Relaxed crystal structures

Sr3TaO6 (P21/c), relaxed in r2SCAN+rVV10:
{"group": "P2_1/c", "cell": {"a": 5.871, "b": 6.137, "c": 10.166, "beta": 124.62}, "sites": [["Sr", "2a", 0, 0, 0], ["Sr", "4e", 0.2233, 0.0542, 0.7422], ["Ta", "2d", 0.5, 0, 0.5], ["O", "4e", 0.1787, 0.1771, 0.4517], ["O", "4e", 0.2595, 0.7347, 0.4298], ["O", "4e", 0.392, 0.0533, 0.2785]]}

Pb3TiO6 (Cmc21), relaxed in r2SCAN+rVV10:
{"group": "Cmc2_1", "cell": {"a": 9.334, "b": 12.053, "c": 5.408}, "sites": [["Pb", "4a", 0, 0.0919, 0], ["Pb", "8b", 0.1881, 0.3978, 0.0476], ["Ti", "4a", 0, 0.273, 0.5681], ["O", "4a", 0, 0.2339, 0.2411], ["O", "4a", 0, 0.4176, 0.5874], ["O", "8b", 0.1473, 0.0175, 0.2757], ["O", "8b", 0.1477, 0.2152, 0.7595]]}

Pb3TiO6 (C2/m), relaxed in r2SCAN+rVV10:
{"group": "C2/m", "cell": {"a": 9.818, "b": 5.728, "c": 5.831, "beta": 125.29}, "sites": [["Pb", "2a", 0, 0, 0], ["Pb", "4i", 0.2467, 0, 0.7279], ["Ti", "2d", 0, 0.5, 0.5], ["O", "4i", 0.2639, 0, 0.1939], ["O", "8j", 0.0454, 0.258, 0.3099]]}

CaBi3O6 (R-3), relaxed in r2SCAN+rVV10:
{"group": "R-3", "cell": {"a": 9.621, "c": 11.81}, "sites": [["Ca", "3a", 0, 0, 0], ["Ca", "3b", 0, 0, 0.5], ["Bi", "18f", 0.0288, 0.2644, 0.2168], ["O", "18f", -0.0349, 0.1971, 0.4009], ["O", "18f", 0.0391, 0.1881, 0.8605]]}

CaBi3O6 (C2/c), relaxed in r2SCAN+rVV10:
{"group": "C2/c", "cell": {"a": 15.293, "b": 10.801, "c": 10.823, "beta": 133.42}, "sites": [["Ca", "4a", 0, 0, 0], ["Ca", "4e", 0, 0.2849, 0.25], ["Bi", "4b", 0, 0.5, 0], ["Bi", "4e", 0, 0.7805, 0.25], ["Bi", "8f", 0.2201, 0.2428, 0.7094], ["Bi", "8f", 0.246, 0.011, 0.0272], ["O", "8f", 0.077, 0.3689, 0.6992], ["O", "8f", 0.1116, 0.1278, 0.4553], ["O", "8f", 0.1188, 0.4216, 0.4887], ["O", "8f", 0.1249, 0.3747, 0.2074], ["O", "8f", 0.1321, 0.1461, 0.031], ["O", "8f", 0.1466, 0.102, 0.7657]]}

Bi3InO6 (R-3), relaxed in r2SCAN+rVV10:
{"group": "R-3", "cell": {"a": 10.266, "c": 10.673}, "sites": [["Bi", "18f", 0.0491, 0.2589, 0.2017], ["In", "3a", 0, 0, 0], ["In", "3b", 0, 0, 0.5], ["O", "18f", 0.0211, 0.1744, 0.8722], ["O", "18f", 0.054, 0.2019, 0.3936]]}

Bi3InO6 (Ia-3), relaxed in r2SCAN+rVV10:
{"group": "Ia-3", "cell": {"a": 10.864}, "sites": [["In", "8a", 0, 0, 0], ["Bi", "24d", 0.2858, 0, 0.25], ["O", "48e", 0.0918, 0.1323, 0.6249]]}

SbB3O6 (C2), relaxed in r2SCAN+rVV10:
{"group": "C2", "cell": {"a": 7.183, "b": 4.848, "c": 6.371, "beta": 105.55}, "sites": [["Sb", "2a", 0, 0, 0], ["B", "2b", 0, 0.7119, 0.5], ["B", "4c", 0.2453, 0.5627, 0.3018], ["O", "4c", 0.0924, 0.898, 0.6882], ["O", "4c", 0.1456, 0.5391, 0.4514], ["O", "4c", 0.1983, 0.7189, 0.1171]]}

InSb3O6 (R-3), relaxed in r2SCAN+rVV10:
{"group": "R-3", "cell": {"a": 10.388, "c": 10.387}, "sites": [["Sb", "18f", 0.059, 0.2475, 0.2065], ["In", "3a", 0, 0, 0], ["In", "3b", 0, 0, 0.5], ["O", "18f", 0.0205, 0.1645, 0.8592], ["O", "18f", 0.0746, 0.2026, 0.3884]]}
